Relaxed surfaces of KMo2O4 (C2/c)

Miller indices refer to the conventional cell with roughly a = 10.0 Å, b = 5.7 Å, c = 13.7 Å, beta = 105.6°. A slab's termination, or an adsorbate's site, needn't be the most stable one. Unless it was free, the lattice is the bulk crystal's, which may come from another functional.

A (20-1) slab (20 K, 40 Mo and 80 O atoms), relaxed in r2SCAN:
140
Lattice="5.7307 0 0 2.8654 13.2638 0 0 0 39.9466" pbc="T T F"
O 5.679 12.451 7.437
O 4.802 5.495 7.794
O 1.816 5.273 7.908
O 2.806 11.762 7.913
K 3.263 9.165 8.424
O 6.549 8.115 8.486
K 1.121 2.867 8.636
Mo 4.371 12.541 8.811
Mo 7.005 12.614 8.824
Mo 3.369 5.541 8.918
Mo 6.331 6.443 8.91
O 2.754 0.752 9.513
O 5.722 0.41 9.61
O 4.413 7.068 9.781
O 4.327 11.117 10.16
O 2.881 4.301 10.349
O 5.727 4.857 10.265
O 7.141 11.347 10.299
K 6.035 9.066 11.002
Mo 5.599 12.541 11.029
Mo 1.591 5.725 11.303
Mo 4.08 5.745 11.337
Mo 3.026 12.297 11.415
K 5.611 2.471 11.582
O 4.32 0.187 12.117
O 1.455 0.403 12.228
O 2.841 7.112 12.225
O 5.696 6.639 12.324
O 5.713 11.262 12.709
O 4.246 4.261 12.802
O 2.887 10.786 12.755
O 1.358 4.42 12.901
K 2.814 2.192 13.473
Mo 2.895 5.601 13.623
Mo 4.109 12.187 13.639
Mo 7.349 12.097 13.716
Mo 5.461 5.393 13.974
K 5.446 8.851 14.039
O 5.76 0.197 14.675
O 7.036 6.476 14.718
O 5.738 13.028 14.676
O 4.165 6.76 14.829
O 7.058 10.641 15.154
O 5.683 3.921 15.344
O 2.807 4.366 15.344
O 4.215 10.909 15.276
K 2.623 8.532 15.918
Mo 2.619 11.99 16.045
Mo 4.418 5.301 16.254
Mo 1.179 5.2 16.381
Mo 5.824 11.776 16.358
K 2.84 1.944 16.559
O 4.257 12.888 17.126
O 7.141 13.151 17.206
O 2.786 6.16 17.296
O 5.652 6.588 17.272
O 5.709 10.242 17.705
O 2.821 10.687 17.673
O 1.392 3.693 17.774
O 4.237 3.964 17.858
K 5.699 1.641 18.425
Mo 5.807 5.066 18.625
Mo 6.946 11.638 18.588
Mo 4.461 11.539 18.702
Mo 2.601 4.863 18.919
K 2.692 8.297 19.042
O 2.843 12.481 19.641
O 5.732 12.9 19.65
O 4.192 5.932 19.702
O 7.048 6.223 19.796
O 4.182 10.083 20.15
O 7.057 10.375 20.244
O 2.867 3.406 20.297
O 5.709 3.825 20.305
K 5.557 8.009 20.904
Mo 5.467 11.443 21.028
Mo 1.596 4.767 21.245
Mo 2.942 11.24 21.322
Mo 4.08 4.668 21.358
K 5.699 1.401 21.521
O 7.102 12.342 22.089
O 2.844 6.064 22.241
O 4.257 12.613 22.173
O 5.687 5.619 22.274
O 4.276 3.155 22.74
O 2.786 9.718 22.674
O 5.652 10.146 22.651
O 1.392 3.418 22.82
K 2.84 1.098 23.388
Mo 2.959 4.53 23.589
Mo 4.045 11.106 23.565
Mo 7.283 11.005 23.693
Mo 5.484 4.316 23.902
K 5.489 7.774 24.029
O 5.673 11.941 24.602
O 2.818 12.385 24.603
O 1.349 5.397 24.671
O 4.193 5.665 24.793
O 7.031 9.546 25.118
O 4.171 9.83 25.228
O 5.76 2.846 25.271
O 2.873 3.278 25.271
K 2.581 7.455 25.907
Mo 2.596 10.913 25.972
Mo 4.484 4.209 26.231
Mo 1.244 4.119 26.308
Mo 5.761 10.705 26.324
K 2.814 0.851 26.474
O 4.223 11.886 27.046
O 7.112 12.045 27.145
O 2.847 5.044 27.238
O 5.752 5.52 27.191
O 2.831 9.667 27.623
O 1.455 2.64 27.719
O 5.706 9.194 27.722
O 4.32 2.855 27.829
K 5.611 0.571 28.365
Mo 5.892 4.009 28.532
Mo 4.456 10.581 28.644
Mo 6.945 10.561 28.609
Mo 2.734 3.765 28.918
K 3.17 7.24 28.945
O 4.276 4.959 29.648
O 5.747 12.005 29.598
O 2.862 11.449 29.681
O 1.461 5.189 29.787
O 7.278 9.238 30.165
O 5.722 2.633 30.337
O 2.754 2.29 30.434
Mo 3.466 9.863 31.037
Mo 6.234 10.765 31.028
Mo 4.14 3.692 31.123
Mo 1.505 3.765 31.135
K 1.121 0.175 31.31
K 6.129 7.141 31.523
O 3.684 8.191 31.461
O 5.672 4.544 32.034
O 4.681 11.033 32.039
O 7.667 10.811 32.152
O 2.814 3.855 32.51

A (001) slab (4 K, 8 Mo and 16 O atoms), relaxed in r2SCAN with the first 10 atoms held:
28
Lattice="5.7624 0 0 2.9127 4.972 0 0 0 28.6548" pbc="T T F"
O 0.502 0.302 12.026
O 2.015 2.838 12.119
O 3.378 0.334 12.394
O 4.897 2.825 12.464
K 1.816 1.131 14.284
K 7.79 4.555 14.371
O 4.771 2.753 16.19
O 1.926 2.805 16.261
O 3.304 0.274 16.535
O 0.495 0.298 16.628
K 1.001 0.155 8.054
O 6.301 3.612 9.594
O 4.938 1.113 9.653
O 3.434 3.594 9.96
O 2.038 1.155 10.065
Mo 7.54 4.516 10.938
Mo 6.169 2.101 10.989
Mo 3.673 1.918 11.105
Mo 5.045 4.322 11.093
Mo 3.405 3.382 17.561
Mo 6.173 3.35 17.55
Mo 1.977 1.327 17.717
Mo 4.753 1.29 17.666
O 7.657 4.376 18.59
O 4.847 4.404 18.694
O 6.228 1.852 19.002
O 3.382 1.939 19.061
K 3.282 4.765 20.6

A (11-3) slab (16 K, 32 Mo and 64 O atoms), relaxed in r2SCAN with the first 42 atoms held:
112
Lattice="5.7624 0 0 -0.0906 18.6261 0 0 0 29.4365" pbc="T T F"
O 4.908 15.746 12.017
O 2.063 15.832 12.003
O 4.911 6.486 12.07
Mo 3.666 4.858 12.308
O 2.035 6.203 12.307
Mo 0.402 4.9 12.534
Mo 3.433 14.403 12.541
Mo 0.659 14.461 12.531
O 2.061 3.54 12.586
O 1.988 12.887 12.62
O 4.941 12.97 12.572
O 4.941 3.305 12.839
K 2.048 0.733 12.962
K 3.561 10.868 13.66
O 0.668 8.296 13.783
O 3.548 8.061 14.036
O 3.53 17.34 14.002
Mo 5.207 6.701 14.088
Mo 2.086 15.824 14.082
Mo 4.859 15.766 14.091
O 0.578 17.257 14.05
O 3.574 5.398 14.315
Mo 1.943 6.743 14.314
O 0.698 5.115 14.552
O 3.455 14.395 14.619
O 0.61 14.481 14.605
K 0.5 11.899 14.818
K 2.259 3.214 15.323
O 2.149 0.632 15.536
O 5.067 0.719 15.522
O 2.061 9.998 15.589
Mo 0.816 8.371 15.827
O 4.948 9.716 15.826
O 4.973 7.053 16.105
Mo 3.315 8.412 16.053
O 4.9 16.4 16.139
O 2.091 16.483 16.091
Mo 0.583 17.916 16.059
Mo 3.572 17.974 16.05
O 2.091 6.818 16.358
K 4.961 4.246 16.481
K 0.711 14.38 17.179
K 0.351 4.645 7.907
K 0.613 14.155 7.95
O 2.123 2.836 8.41
O 2.013 12.069 8.443
O 4.951 12.075 8.438
O 4.965 2.564 8.666
O 2 18.468 8.983
O 4.975 0.069 9.143
Mo 0.812 1.337 9.089
Mo 3.361 1.359 9.099
O 2.065 9.436 9.126
O 4.885 9.431 9.127
Mo 0.596 10.776 9.178
Mo 3.487 10.876 9.158
K 3.449 16.416 9.81
K 0.636 7.428 10.218
O 3.457 4.728 10.272
O 0.622 4.51 10.441
O 0.614 13.878 10.441
Mo 2.191 3.088 10.495
O 3.458 13.727 10.515
Mo 1.937 12.308 10.609
Mo 5.006 12.328 10.605
Mo 4.776 3.245 10.822
O 3.535 1.552 11.035
O 0.635 1.773 10.964
O 3.479 10.979 11.13
O 0.585 10.818 11.158
K 3.321 8.407 11.453
K 5.014 18.348 11.999
O 3.662 11.804 17.259
O 3.553 2.15 17.512
O 0.776 2.211 17.485
Mo 2.102 0.645 17.609
Mo 5.074 0.72 17.598
O 0.697 11.553 17.616
Mo 2.37 10.243 17.651
O 0.751 8.924 17.805
Mo 4.875 10.251 17.802
O 3.629 8.634 18.086
O 0.592 17.907 18.135
O 3.522 18.008 18.147
K 3.498 15.481 18.331
K 5.417 6.766 18.788
O 5.052 4.167 18.981
O 2.162 4.325 18.952
O 2.113 13.344 19.227
O 5.029 13.558 19.183
Mo 3.736 11.837 19.302
Mo 0.832 2.83 19.512
Mo 3.508 2.835 19.499
O 2.157 1.265 19.641
O 5.052 1.429 19.555
O 2.153 10.602 19.678
Mo 0.564 12 19.699
O 5.062 10.355 19.812
K 2.459 8.109 20.636
Mo 2.17 4.356 20.943
Mo 5.053 4.244 20.963
O 0.713 5.682 21.024
O 3.655 5.674 21.029
K 3.656 18.246 20.958
Mo 2.007 13.627 21.143
Mo 5.091 13.659 21.135
O 3.527 14.917 21.063
O 3.559 12.411 21.472
O 3.584 3.045 21.609
O 0.763 3.075 21.632
O 0.631 12.219 21.763
O 0.676 14.856 21.793

A (11-1) slab (12 K, 24 Mo and 48 O atoms), relaxed in r2SCAN with the first 28 atoms held:
84
Lattice="5.7624 0 0 -0.1536 13.5689 0 0 0 29.0286" pbc="T T F"
K 0.648 9.758 12.61
O 2.061 5.228 12.722
O 4.941 4.896 12.816
O 4.837 12.024 12.769
O 2.028 12.12 12.77
Mo 3.666 6.499 13.168
Mo 0.402 6.417 13.383
Mo 0.52 13.361 13.487
Mo 3.509 13.415 13.509
O 2.149 1.212 13.736
O 5.067 1.293 13.769
O 4.911 8.014 13.809
O 2.035 7.65 13.865
K 3.349 10.039 14.135
K 2.259 3.53 14.893
O 0.698 5.555 15.22
O 3.574 5.919 15.164
O 0.542 12.276 15.259
O 3.459 12.357 15.293
Mo 2.1 0.153 15.519
Mo 5.089 0.208 15.542
Mo 5.207 7.152 15.646
Mo 1.943 7.07 15.861
O 0.668 8.673 16.212
O 3.581 1.449 16.258
O 0.771 1.545 16.259
O 3.548 8.341 16.306
K 4.961 3.811 16.418
O 2.149 5.021 7.143
K 3.374 8.799 7.451
O 5.004 4.264 7.886
O 1.947 10.886 8.001
O 4.891 10.885 8.001
Mo 0.732 5.287 8.343
Mo 3.381 5.33 8.6
Mo 3.424 12.02 8.735
Mo 0.557 12.103 8.771
O 2.014 13.484 8.796
O 4.844 13.463 8.78
O 2.093 6.91 8.851
O 4.909 6.567 8.993
K 0.408 8.84 9.41
K 5.022 2.27 9.72
O 3.517 4.372 10.321
O 0.653 4.755 10.327
O 3.416 11.011 10.448
O 0.553 11.161 10.514
Mo 2.256 5.988 10.735
Mo 2.082 12.587 10.745
Mo 4.77 12.56 10.744
Mo 4.813 5.92 11.07
O 0.684 0.255 11.407
O 3.609 0.429 11.416
O 3.502 7.485 11.387
O 0.643 7.194 11.457
K 1.939 2.689 11.64
K 3.67 10.88 17.388
O 2.106 6.084 17.642
O 4.966 6.375 17.572
O 1.999 13.14 17.612
O 4.925 13.313 17.621
Mo 0.795 7.649 17.959
Mo 0.839 1.009 18.285
Mo 3.527 0.982 18.284
Mo 3.353 7.581 18.293
O 5.056 2.408 18.514
O 2.192 2.558 18.581
O 4.956 8.814 18.702
O 2.092 9.197 18.707
K 0.587 11.299 19.309
K 5.201 4.728 19.619
O 0.7 7.002 20.036
O 0.765 0.106 20.249
O 3.595 0.085 20.232
O 3.516 6.659 20.178
Mo 2.185 1.549 20.293
Mo 5.052 1.466 20.258
Mo 2.228 8.239 20.428
Mo 4.877 8.282 20.686
O 0.718 2.684 21.027
O 3.662 2.683 21.028
O 0.605 9.305 21.142
K 2.234 4.77 21.578
O 3.46 8.548 21.885

A (101) slab (16 K, 32 Mo and 64 O atoms), relaxed in r2SCAN:
112
Lattice="5.7307 0 0 0 18.8926 0 0 0 30.4342" pbc="T T F"
O 2.622 10.533 6.877
O 5.267 2.675 8.092
Mo 1.257 11.216 8.089
O 5.121 11.941 8.053
Mo 3.837 10.477 8.247
O 4.314 8.829 8.601
K 4.669 6.227 8.705
K 2.667 15.889 8.884
O 0.92 14.163 9.596
O 0.694 4.525 9.733
Mo 2.178 12.502 9.693
O 3.792 13.852 9.701
Mo 5.138 2.872 9.772
O 3.533 4.236 9.833
O 0.847 10.941 10.101
O 3.742 11.185 10.118
Mo 5.359 12.638 10.13
O 3.605 1.764 10.345
O 0.74 1.512 10.412
Mo 1.971 3.05 10.369
K 5.242 8.841 11.054
K 2.218 18.458 11.141
O 2.175 6.434 11.278
O 5.201 15.897 11.278
O 5.056 6.207 11.624
Mo 0.711 14.29 11.625
O 2.335 15.643 11.604
Mo 0.938 4.852 11.725
O 2.304 13.005 11.839
Mo 3.941 14.301 11.776
O 5.068 3.602 11.925
Mo 3.455 4.892 11.855
O 5.22 12.709 12.148
O 2.209 3.279 12.307
K 2.21 10.296 12.344
K 5.104 0.855 12.505
O 3.619 8.259 13.086
O 3.731 17.67 13.103
Mo 2.377 6.627 13.299
O 0.767 8.016 13.266
Mo 4.951 16.043 13.285
O 0.848 17.448 13.26
O 0.796 5.36 13.739
Mo 4.903 6.743 13.654
O 0.81 14.781 13.668
Mo 2.418 16.158 13.654
O 3.669 14.519 13.811
O 3.681 5.129 13.888
K 2.154 12.554 14.529
K 5.102 3.116 14.569
O 5.137 10.095 14.741
O 2.292 0.54 14.784
O 5.141 0.278 15.129
Mo 3.891 8.511 15.138
O 2.258 9.842 15.105
Mo 3.514 17.829 15.148
O 2.275 7.196 15.305
Mo 0.649 8.537 15.287
O 5.123 16.524 15.329
Mo 1.026 17.855 15.296
O 5.158 6.934 15.65
O 2.272 16.271 15.693
K 2.236 4.358 15.865
K 5.019 13.812 15.905
O 0.815 2.344 16.546
O 0.804 11.847 16.623
O 3.662 2.113 16.695
Mo 2.038 0.73 16.78
Mo 5.283 10.208 16.78
O 3.676 11.585 16.766
Mo 5.243 0.846 17.135
Mo 2.086 10.323 17.149
O 3.713 8.918 17.174
O 3.632 18.35 17.168
O 0.866 8.696 17.331
O 0.754 18.107 17.349
K 2.239 6.618 17.929
O 5.074 4.194 18.127
K 5.075 16.07 18.09
O 2.355 13.657 18.286
O 2.203 3.872 18.509
Mo 0.59 2.581 18.579
O 5.169 13.361 18.596
Mo 3.803 2.621 18.709
Mo 1.075 12.065 18.658
O 2.19 1.266 18.811
O 5.2 10.723 18.83
Mo 3.576 12.076 18.809
O 5.041 1.039 19.156
O 2.336 10.469 19.156
K 5.083 7.908 19.293
K 2.376 17.525 19.38
O 3.605 5.961 20.022
Mo 4.836 4.424 20.065
O 0.739 5.709 20.089
Mo 2.493 13.728 20.305
O 0.877 15.181 20.316
O 3.712 15.425 20.333
O 0.668 3.237 20.601
O 3.559 2.948 20.702
Mo 2.273 4.601 20.663
O 0.926 12.514 20.734
Mo 5.044 13.864 20.741
O 3.785 12.203 20.838
K 5.532 10.477 21.55
K 1.804 1.247 21.729
O 1.449 17.537 21.833
Mo 0.972 15.889 22.188
O 2.402 4.798 22.342
Mo 4.122 15.15 22.345
O 2.256 14.425 22.381
O 5.487 15.833 23.557

A (11-3) slab (16 K, 32 Mo and 64 O atoms), relaxed in r2SCAN with the first 46 atoms held:
112
Lattice="5.7624 0 0 -0.0906 18.6261 0 0 0 30.141" pbc="T T F"
Mo 3.666 4.858 12.308
Mo 0.402 4.9 12.534
Mo 3.433 14.403 12.541
Mo 0.659 14.461 12.531
O 2.061 3.54 12.586
O 1.988 12.887 12.62
O 4.941 12.97 12.572
O 4.941 3.305 12.839
K 2.048 0.733 12.962
K 3.561 10.868 13.66
O 0.668 8.296 13.783
O 3.548 8.061 14.036
O 3.53 17.34 14.002
Mo 5.207 6.701 14.088
Mo 2.086 15.824 14.082
Mo 4.859 15.766 14.091
O 0.578 17.257 14.05
O 3.574 5.398 14.315
Mo 1.943 6.743 14.314
O 0.698 5.115 14.552
O 3.455 14.395 14.619
O 0.61 14.481 14.605
K 0.5 11.899 14.818
K 2.259 3.214 15.323
O 2.149 0.632 15.536
O 5.067 0.719 15.522
O 2.061 9.998 15.589
Mo 0.816 8.371 15.827
O 4.948 9.716 15.826
O 4.973 7.053 16.105
Mo 3.315 8.412 16.053
O 4.9 16.4 16.139
O 2.091 16.483 16.091
Mo 0.583 17.916 16.059
Mo 3.572 17.974 16.05
O 2.091 6.818 16.358
K 4.961 4.246 16.481
K 0.711 14.38 17.179
O 3.58 11.808 17.302
O 0.771 2.226 17.521
Mo 2.1 0.653 17.61
Mo 5.089 0.71 17.6
O 3.581 2.143 17.569
Mo 2.357 10.214 17.607
O 0.699 11.573 17.555
Mo 4.855 10.255 17.833
K 0.455 4.747 7.88
O 2.132 0.206 8.31
O 2.139 2.851 8.371
O 2.014 12.074 8.456
O 4.943 12.105 8.475
O 4.985 2.67 8.672
Mo 0.79 1.375 9.026
Mo 3.44 1.407 9.043
O 5.013 0.14 9.131
O 2.063 9.454 9.11
O 4.881 9.457 9.096
Mo 0.597 10.814 9.147
Mo 3.48 10.904 9.143
K 4.773 15.573 9.252
K 0.598 7.545 10.22
O 3.503 4.757 10.278
O 0.64 4.552 10.449
Mo 2.224 3.119 10.479
O 0.607 13.87 10.478
Mo 1.933 12.305 10.596
Mo 5.01 12.305 10.603
O 3.463 13.711 10.558
Mo 4.815 3.273 10.823
O 0.678 1.786 10.93
O 3.508 1.561 10.989
O 0.593 10.8 11.141
O 3.474 10.971 11.13
K 3.323 8.426 11.391
K 4.948 18.283 11.905
O 4.908 15.735 12
O 2.066 15.843 12.01
O 4.903 6.485 12.06
O 2.033 6.215 12.308
O 0.726 8.898 17.833
O 3.618 8.628 18.081
O 0.602 17.897 18.131
O 3.523 18.004 18.141
K 3.483 15.457 18.236
K 5.199 6.688 18.75
O 5.047 4.143 19.011
O 2.166 4.314 19
O 2.081 13.328 19.211
O 5.014 13.553 19.152
Mo 3.706 11.841 19.318
Mo 0.826 2.808 19.545
Mo 3.512 2.808 19.538
O 5.059 1.403 19.583
O 2.152 1.243 19.663
O 2.12 10.561 19.692
Mo 0.535 11.995 19.662
K 2.161 7.569 19.921
O 5.018 10.356 19.863
K 3.658 18.167 20.889
Mo 5.041 4.209 20.998
Mo 2.162 4.3 20.994
O 0.696 5.659 21.031
O 3.641 5.656 21.045
O 3.508 14.973 21.01
Mo 1.969 13.738 21.115
Mo 5.082 13.707 21.098
O 3.536 12.443 21.469
O 0.745 3.04 21.685
O 3.579 3.009 21.666
O 0.62 12.262 21.77
O 0.627 14.907 21.831
K 2.304 10.366 22.261

A (22-3) slab (20 K, 40 Mo and 80 O atoms), relaxed in r2SCAN with the first 54 atoms held:
140
Lattice="5.7624 0 0 2.6054 28.7248 0 0 0 27.6381" pbc="T T F"
Mo 3.161 21.484 11.625
O 6.43 8.835 11.752
O 7.67 23.131 11.776
K 6.108 25.182 11.757
O 3.548 8.523 11.901
O 4.794 22.781 11.892
O 4.941 13.627 12.344
O 1.988 13.533 12.359
Mo 2.1 0.32 12.502
Mo 5.089 0.378 12.515
O 3.301 27.576 12.489
O 6.218 27.661 12.508
K 3.561 11.272 12.583
K 4.961 4.077 12.773
Mo 3.433 14.972 12.841
O 4.908 16.413 12.848
Mo 6.422 15.029 12.854
O 2.063 16.498 12.867
O 3.581 1.722 13.013
O 0.771 1.817 12.998
O 4.973 6.826 13.455
O 6.333 21.293 13.464
O 2.091 6.514 13.604
K 5.019 18.892 13.599
O 3.457 20.943 13.581
Mo 0.816 8.153 13.681
Mo 2.203 22.589 13.732
Mo 3.315 8.109 13.907
K 6.262 11.806 14.039
Mo 4.702 22.545 13.957
O 3.427 24.184 14.034
O 2.061 9.755 14.057
O 4.948 9.405 14.174
O 6.307 23.873 14.183
O 2.141 0.157 14.64
O 5.094 0.252 14.625
O 3.455 14.2 14.771
O 6.372 14.285 14.79
Mo 2.086 15.727 14.797
Mo 4.859 15.669 14.784
K 6.32 26.621 14.865
Mo 3.586 1.596 15.123
Mo 0.813 1.653 15.136
O 5.062 3.037 15.13
O 2.217 3.123 15.149
K 1.957 19.426 15.055
O 6.34 17.071 15.294
O 3.53 17.166 15.279
O 0.724 7.918 15.746
O 7.732 22.175 15.737
K 5.172 5.517 15.881
O 3.611 7.568 15.862
O 4.851 21.863 15.886
Mo 2.357 9.214 16.013
K 6.287 9.509 7.687
O 2.047 11.66 7.825
O 4.864 11.661 7.827
O 5.062 5.697 7.989
O 1.999 14.344 8.19
O 4.927 14.353 8.198
Mo 6.34 12.902 8.369
Mo 3.469 12.982 8.394
K 2.02 16.958 8.633
O 2.16 5.082 8.846
O 6.266 19.066 8.913
O 3.436 19.344 8.915
Mo 3.649 6.166 9.134
Mo 6.3 6.248 9.365
O 5.008 7.848 9.356
Mo 5.057 20.529 9.404
O 6.363 22.115 9.409
Mo 7.609 20.465 9.481
O 3.434 21.82 9.533
O 2.067 7.534 9.557
K 3.315 9.851 9.597
K 3.267 24.55 9.82
O 4.778 26.98 10.089
O 7.619 26.955 10.101
O 6.338 12.166 10.216
O 3.469 12.326 10.266
Mo 1.924 13.747 10.268
Mo 4.999 13.767 10.267
O 2.149 0.932 10.455
O 5.066 0.969 10.46
K 4.736 17.425 10.459
Mo 3.32 28.22 10.624
Mo 6.233 28.294 10.628
O 3.446 15.089 10.716
O 6.374 15.268 10.694
K 2.216 3.407 11.006
O 0.675 5.584 11.219
O 3.572 5.947 11.173
O 4.811 20.098 11.264
Mo 5.169 7.241 11.366
O 1.9 19.865 11.358
Mo 6.378 21.526 11.386
Mo 1.96 7.223 11.712
Mo 3.559 23.475 15.926
Mo 4.903 9.172 16.252
O 3.619 10.833 16.28
Mo 6.112 23.457 16.272
O 6.47 10.6 16.374
O 4.843 25.114 16.419
O 7.708 24.751 16.465
K 3.302 27.292 16.632
O 4.907 15.43 16.944
O 2.072 15.609 16.922
Mo 5.047 2.404 17.01
Mo 2.198 2.479 17.014
O 0.764 1.041 17.183
O 3.609 1.005 17.179
K 6.545 13.273 17.179
Mo 6.281 16.932 17.371
Mo 3.594 16.951 17.37
O 2.049 18.373 17.372
O 4.943 18.532 17.422
O 0.74 3.718 17.549
O 3.661 3.743 17.537
K 2.251 6.149 17.818
K 2.203 20.847 18.041
O 2.084 8.878 18.105
O 3.452 23.164 18.082
O 4.918 8.584 18.229
Mo 3.672 10.233 18.157
Mo 6.224 10.169 18.234
O 6.272 22.85 18.282
Mo 4.981 24.45 18.273
Mo 7.631 24.533 18.504
O 2.082 11.354 18.723
O 5.015 11.632 18.725
O 3.358 25.617 18.792
K 3.499 13.741 19.005
Mo 2.049 17.716 19.244
Mo 4.941 17.796 19.269
O 6.354 16.345 19.44
O 3.519 16.355 19.448
O 6.219 25.001 19.649
O 3.471 19.038 19.813
O 6.416 19.038 19.811
K 4.993 21.189 19.951

A (100) slab (12 K, 24 Mo and 48 O atoms), relaxed in r2SCAN with the first 28 atoms held:
84
Lattice="5.7307 0 0 0 13.6482 0 0 0 29.1464" pbc="T T F"
O 2.853 1.401 12.609
O 2.878 8.225 12.609
O 5.714 0.996 12.788
O 0.016 7.82 12.788
Mo 1.243 2.613 13.129
Mo 4.487 9.437 13.129
Mo 4.487 2.566 13.273
Mo 1.243 9.39 13.273
O 0.016 4.183 13.613
O 5.714 11.007 13.613
O 2.878 3.778 13.793
O 2.853 10.602 13.793
K 2.944 6.447 14.693
K 2.787 13.271 14.693
O 4.255 1.696 15.129
O 1.405 1.977 15.119
O 1.476 8.52 15.129
O 4.326 8.802 15.119
Mo 5.565 3.277 15.424
Mo 0.165 10.102 15.424
Mo 3.031 3.196 15.807
Mo 2.7 10.02 15.807
O 1.46 4.496 16.112
O 4.341 4.777 16.101
O 4.27 11.32 16.112
O 1.39 11.601 16.101
K 5.652 0.026 16.537
K 0.079 6.85 16.537
O 0.007 0.186 7.754
O 5.724 7.01 7.754
O 2.831 6.593 7.927
O 2.899 13.417 7.927
Mo 4.154 1.116 8.518
Mo 1.63 1.161 8.507
Mo 1.577 7.94 8.518
Mo 4.101 7.985 8.507
O 2.889 2.75 8.689
O 2.842 9.574 8.689
K 4.832 4.762 8.756
K 0.899 11.586 8.756
O 0.01 2.383 8.908
O 5.72 9.207 8.908
O 1.388 0.338 10.279
O 4.302 0.568 10.341
O 4.343 7.163 10.279
O 1.428 7.392 10.341
Mo 2.75 1.942 10.586
Mo 2.981 8.766 10.586
Mo 0.206 1.882 10.997
Mo 5.525 8.706 10.997
O 4.342 3.153 11.241
O 1.483 3.44 11.249
O 1.388 9.977 11.241
O 4.247 10.264 11.249
K 2.853 5.51 11.686
K 2.878 12.334 11.686
O 5.645 2.726 17.453
O 0.086 9.55 17.453
O 2.726 2.37 17.606
O 3.005 9.194 17.606
Mo 4.042 3.956 18.001
Mo 1.689 10.78 18.001
Mo 1.463 3.928 18.174
Mo 4.268 10.752 18.174
O 2.739 5.545 18.411
O 2.992 12.369 18.411
O 5.639 5.309 18.497
O 0.092 12.133 18.497
K 5.684 1.029 19.508
K 0.047 7.853 19.508
O 1.505 3.041 20.106
O 4.33 3.296 20.088
O 4.226 9.865 20.106
O 1.4 10.12 20.088
Mo 2.779 4.674 20.187
Mo 2.951 11.498 20.187
Mo 0.21 4.631 20.27
Mo 5.521 11.455 20.27
O 4.327 5.766 20.88
O 1.402 6.014 20.946
O 1.404 12.591 20.88
O 4.329 12.838 20.946
K 2.783 1.127 21.322
K 2.948 7.951 21.322

A (110) slab (12 K, 24 Mo and 48 O atoms), relaxed in r2SCAN with the first 36 atoms held:
84
Lattice="5.7624 0 0 2.696 13.2993 0 0 0 29.9524" pbc="T T F"
O 5.062 0.755 12.227
O 2.217 0.818 12.287
O 3.548 7.12 12.283
O 6.43 7.464 12.316
O 2.091 4.521 12.708
O 4.973 4.865 12.741
O 6.304 11.167 12.737
O 3.459 11.23 12.797
Mo 7.709 12.42 13.504
Mo 4.935 12.463 13.545
Mo 6.579 5.887 13.618
Mo 3.315 5.733 13.789
K 5.172 2.494 14.147
K 3.561 9.126 14.282
O 0.731 0.06 14.663
O 3.684 0.149 14.699
O 4.948 6.706 14.685
O 2.061 7.066 14.765
O 3.611 4.262 15.187
O 6.486 4.622 15.267
O 7.75 11.179 15.253
O 4.941 11.269 15.289
K 2.111 2.202 15.67
K 6.262 8.834 15.805
Mo 2.357 5.596 16.164
Mo 4.855 5.441 16.334
Mo 3.433 12.165 16.408
Mo 6.422 12.207 16.448
O 2.212 0.098 17.155
O 5.13 0.161 17.216
O 6.461 6.463 17.211
O 3.58 6.807 17.244
O 5.004 3.864 17.637
O 2.124 4.208 17.67
O 3.455 10.51 17.665
O 6.372 10.573 17.726
O 0.757 0.244 7.371
O 6.332 12.288 7.746
O 4.995 5.236 7.879
O 2.135 5.581 7.932
K 1.159 3.165 7.952
Mo 4.78 13.03 8.623
Mo 7.875 13.056 8.633
Mo 3.726 6.304 8.908
Mo 6.275 6.308 8.941
K 6.428 9.934 9.196
O 2.121 7.451 9.605
O 3.62 0.616 9.703
O 5.031 7.767 9.667
O 0.763 0.827 9.796
O 6.474 4.894 10.267
O 4.838 11.828 10.304
O 7.821 11.919 10.335
O 3.553 5.13 10.4
K 4.643 2.848 10.808
K 3.407 9.444 10.935
Mo 5.127 6.273 11.151
Mo 1.944 6.101 11.456
Mo 6.278 12.821 11.496
Mo 3.506 12.874 11.526
Mo 4.861 11.753 18.427
Mo 3.728 5.227 18.496
Mo 7.852 11.806 18.457
Mo 6.307 5.055 18.802
K 2.265 1.884 19.018
K 6.791 8.481 19.145
O 2.119 6.198 19.553
O 6.309 12.709 19.618
O 3.53 12.8 19.648
O 4.96 6.434 19.686
O 4.909 10.501 20.157
O 7.815 10.712 20.25
O 6.403 3.561 20.286
O 3.551 3.877 20.348
K 5.006 1.394 20.757
Mo 1.946 5.024 21.044
Mo 5.159 5.021 21.011
Mo 3.587 11.598 21.329
Mo 6.255 11.571 21.32
O 3.537 5.747 22.02
K 4.513 8.163 22
O 6.439 6.092 22.074
O 7.798 12.34 22.207
O 4.915 11.084 22.581
